Relaxed structures: Pbcn MgTe2O5(010) on P63/mmc MoTe2(0001)

1 cell of MgTe2O5(010) on 4 of MoTe2(0001), with [001] along [1-100]; the film is strained by +3.4% and −1.7% in the plane and −1.2% along its normal. The learned potential PET-MAD placed the film on the substrate, for up to three pairs of terminations. DFT then relaxed up to 6 Å on each side of the interface, with the rest of the substrate held and the rest of the film rigid, and the same atoms of each slab alone.

The interface (8 Mg, 16 Mo, 40 O and 48 Te atoms), relaxed in r2SCAN+rVV10:
112
Lattice="0 6.1415 0 -7.0916 0 0 0 0 61.44" pbc="T T F"
Te -5.324 1.024 6.92
Te -1.778 1.024 6.92
Te -3.551 4.094 6.92
Te -0.005 4.094 6.92
Mo -3.553 2.048 8.71
Mo -0.007 2.048 8.71
Mo -5.326 5.119 8.71
Mo -1.78 5.119 8.71
Te -5.325 1.024 10.504
Te -1.779 1.024 10.504
Te -3.552 4.094 10.504
Te -0.006 4.094 10.504
Te -3.546 2.047 13.982
Te 0 2.047 13.982
Te -5.319 5.118 13.982
Te -1.773 5.118 13.982
Mo -5.319 1.024 15.777
Mo -1.773 1.024 15.777
Mo -3.546 4.094 15.777
Mo 0 4.094 15.777
Te -3.546 2.047 17.572
Te 0 2.047 17.572
Te -5.319 5.118 17.572
Te -1.773 5.118 17.572
Te -5.319 1.024 21.101
Te -1.773 1.024 21.101
Te -3.546 4.094 21.101
Te 0 4.094 21.101
Mo -3.546 2.047 22.897
Mo 0 2.047 22.897
Mo -5.319 5.118 22.897
Mo -1.773 5.118 22.897
Te -5.319 1.024 24.692
Te -1.773 1.024 24.692
Te -3.546 4.094 24.692
Te 0 4.094 24.692
Te -3.548 2.048 28.178
Te -0.001 2.044 28.19
Te -5.313 5.115 28.175
Te -1.78 5.123 28.171
Mo -5.306 1.013 29.975
Mo -1.789 1.019 29.973
Mo -3.54 4.093 29.976
Mo -0.008 4.113 29.965
Te -7.088 2.051 31.732
Te -3.551 2.046 31.781
Te -5.322 5.104 31.757
Te -1.77 5.129 31.775
O -6.211 0.2 34.642
O -1.327 3.477 34.601
O -3.754 4.918 34.653
Mg -0.204 1.855 34.836
Te -4.639 0.24 35.608
Te -2.875 3.446 35.605
O -1.604 1.287 36.138
O -5.902 2.425 36.134
O -2.366 4.459 37.108
O -5.121 5.37 37.118
Te -1.115 0.321 37.657
Te -6.38 3.373 37.666
O -2.693 0.561 38.603
O -0.199 1.843 38.587
O -4.798 3.122 38.601
Mg -3.744 4.913 38.702
Mg -3.745 1.842 39.891
O -0.199 4.915 39.936
O -4.767 0.056 40.02
O -2.727 3.633 40.022
Te -6.36 0.24 40.954
Te -1.131 3.453 40.952
O -5.125 2.241 41.45
O -2.364 1.446 41.452
O -1.555 4.571 42.394
O -5.928 5.266 42.396
Te -2.836 0.352 42.901
Te -4.655 3.335 42.901
O -1.234 0.63 43.816
O -6.26 3.06 43.812
O -3.746 1.842 43.892
Mg -0.199 4.918 43.975
Mg -0.199 1.846 45.105
O -3.754 4.914 45.184
O -1.231 3.706 45.268
O -6.263 6.129 45.269
Te -4.658 0.26 46.182
Te -2.837 3.422 46.175
O -1.555 1.508 46.69
O -5.928 2.199 46.679
O -2.376 4.513 47.63
O -5.135 5.313 47.634
Te -1.131 0.375 48.123
Te -6.361 3.305 48.127
O -2.722 0.56 49.059
O -0.193 1.831 49.14
O -4.766 3.124 49.059
Mg -3.749 4.914 49.19
Mg -3.745 1.843 50.388
O -4.793 0.071 50.457
O -2.705 3.624 50.464
O -0.201 4.917 50.477
Te -6.377 0.318 51.407
Te -1.114 3.379 51.406
O -2.36 1.405 51.991
O -5.134 2.283 51.993
O -1.589 4.338 52.941
O -5.888 5.491 52.932
Te -2.857 0.379 53.508
Te -4.622 3.31 53.506
Mg -0.192 4.921 54.195
O -1.304 0.363 54.519
O -3.744 1.843 54.475
O -6.166 3.341 54.532

The strained slab of Pbcn MgTe2O5(010) alone (8 Mg, 40 O and 16 Te atoms), relaxed in r2SCAN+rVV10:
64
Lattice="0 6.1415 0 -7.0916 0 0 0 0 33.6" pbc="T T F"
O -6.181 0.255 6.818
O -1.324 3.433 6.813
O -3.749 4.92 6.859
Mg -0.208 1.844 7.146
Te -4.633 0.231 7.822
Te -2.871 3.461 7.817
O -1.605 1.276 8.421
O -5.903 2.415 8.42
O -2.364 4.469 9.33
O -5.136 5.358 9.332
Te -1.117 0.316 9.939
Te -6.385 3.374 9.941
O -2.7 0.551 10.876
O -0.208 1.845 10.87
O -4.801 3.134 10.875
Mg -3.751 4.913 10.948
Mg -3.75 1.841 12.154
O -0.204 4.915 12.199
O -4.772 0.055 12.284
O -2.733 3.632 12.285
Te -6.365 0.239 13.217
Te -1.137 3.452 13.215
O -2.37 1.446 13.715
O -5.13 2.24 13.713
O -1.56 4.57 14.657
O -5.934 5.265 14.659
Te -2.842 0.351 15.164
Te -4.661 3.334 15.164
O -1.239 0.629 16.079
O -6.266 3.059 16.075
O -3.751 1.841 16.155
Mg -0.204 4.917 16.238
Mg -0.204 1.845 17.368
O -3.759 4.913 17.447
O -1.236 3.705 17.531
O -6.268 6.128 17.532
Te -4.663 0.259 18.445
Te -2.843 3.421 18.438
O -5.933 2.198 18.942
O -1.56 1.507 18.953
O -2.381 4.512 19.893
O -5.14 5.312 19.897
Te -1.136 0.374 20.386
Te -6.366 3.304 20.39
O -2.728 0.559 21.322
O -4.771 3.123 21.322
O -0.198 1.83 21.404
Mg -3.754 4.913 21.453
O -4.798 0.07 22.72
Mg -3.751 1.842 22.651
O -2.71 3.623 22.727
O -0.207 4.916 22.74
Te -6.382 0.317 23.67
Te -1.119 3.378 23.669
O -2.365 1.404 24.254
O -5.139 2.282 24.256
O -1.595 4.338 25.204
O -5.893 5.49 25.195
Te -2.863 0.378 25.771
Te -4.627 3.309 25.769
Mg -0.197 4.92 26.458
O -3.749 1.842 26.738
O -1.309 0.362 26.782
O -6.171 3.34 26.795
